Relaxed point defects in OsTa2W5Nb (C2/m)

Each is one defect in a periodic cell, named by the atoms that it adds and removes. Nearby atoms may have rearranged, and its site needn't be the most stable one. Unless it was free, the lattice is the bulk crystal's, which may come from another functional.

One Nb vacancy (Nb11Os12Ta24W60), relaxed in r2SCAN:
107
Lattice="0 9.5685 0 1.4037 0 -12.7013 -14.4961 -23.9211 0.0075" pbc="T T T"
W -9.88 -17.536 -12.345
W -9.856 -14.353 -12.343
W -9.88 -11.169 -12.345
Nb -6.738 -11.178 -11.979
Nb -6.738 -7.959 -11.979
W -3.518 -4.784 -11.602
W -3.53 -1.604 -11.621
W -3.53 1.604 -11.621
Ta -0.367 -1.594 -11.29
Ta -0.367 1.594 -11.29
Ta -0.371 4.784 -11.29
Ta -11.66 -19.137 -10.935
Ta -11.663 -15.946 -10.936
Ta -11.663 -12.759 -10.936
W -8.5 -15.926 -10.591
W -8.5 -12.78 -10.591
W -8.508 -9.568 -10.576
W -5.317 -9.568 -10.215
W -5.335 -6.345 -10.235
W -5.335 -3.223 -10.235
W -2.163 -3.188 -9.878
W -2.165 0 -9.88
W -2.163 3.188 -9.878
Os -13.442 -20.731 -9.52
Os -13.442 -17.543 -9.52
Os -13.44 -14.353 -9.521
W -10.224 -17.537 -9.174
W -10.219 -14.353 -9.177
W -10.224 -11.168 -9.174
W -7.072 -4.784 -8.883
W -7.072 -11.172 -8.844
W -7.072 -7.965 -8.844
W -3.878 -4.784 -8.476
W -3.874 -1.596 -8.473
W -3.874 1.596 -8.473
Ta -0.716 -1.593 -8.109
Ta -0.716 1.593 -8.109
Ta -0.719 4.784 -8.111
Ta -12.014 -19.137 -7.758
Ta -12.017 -15.948 -7.76
Ta -12.017 -12.757 -7.76
W -8.871 -15.948 -7.427
W -8.871 -12.757 -7.427
W -8.868 -9.568 -7.431
Nb -5.665 -9.568 -7.068
Nb -5.661 -6.378 -7.071
Nb -5.661 -3.191 -7.071
W -2.504 -3.189 -6.701
W -2.505 0 -6.696
W -2.504 3.189 -6.701
Os 0.703 9.568 -6.352
Os -13.791 -20.729 -6.343
Os -13.791 -17.545 -6.343
W -10.587 -17.543 -5.996
W -10.587 -14.353 -5.998
W -10.587 -11.162 -5.996
Nb -7.425 -11.163 -5.631
Nb -7.425 -7.974 -5.631
Nb -7.428 -4.784 -5.637
W -4.221 -4.784 -5.265
W -4.215 -1.592 -5.268
W -4.215 1.592 -5.268
Ta -1.062 -1.595 -4.938
Ta -1.062 1.595 -4.938
Ta -1.062 4.784 -4.936
Ta -12.357 -19.137 -4.579
Ta -12.363 -15.949 -4.58
Ta -12.363 -12.756 -4.58
W -9.217 -15.949 -4.226
W -9.217 -12.756 -4.226
W -9.211 -9.568 -4.218
W -6.02 -9.568 -3.855
W -6.017 -6.378 -3.851
W -6.017 -3.19 -3.851
W -2.867 -3.189 -3.524
W -2.867 0 -3.527
W -2.867 3.189 -3.524
Os 0.349 0 -3.172
Os 0.351 3.191 -3.174
Os 0.351 6.377 -3.174
W -10.93 -17.538 -2.812
W -10.931 -14.353 -2.812
W -10.93 -11.167 -2.812
W -7.778 -11.173 -2.472
W -7.778 -7.964 -2.472
W -7.803 -4.784 -2.482
W -4.601 -4.784 -2.106
W -4.582 -1.598 -2.119
W -4.582 1.598 -2.119
Ta -1.422 -1.595 -1.761
Ta -1.422 1.595 -1.761
Ta -1.43 4.784 -1.761
Ta -12.721 -19.137 -1.402
Ta -12.723 -15.947 -1.403
Ta -12.723 -12.758 -1.403
W -9.569 -15.925 -1.063
W -9.569 -12.78 -1.063
W -9.574 -9.568 -1.073
Nb -6.37 -9.568 -0.709
Nb -6.43 -6.329 -0.668
Nb -6.43 -3.24 -0.668
W -3.221 -3.188 -0.351
W -3.221 3.188 -0.351
W -3.214 0 -0.35
Os -14.49 -14.353 0.008
Os -0.003 3.19 -0.001
Os -0.003 6.379 -0.001
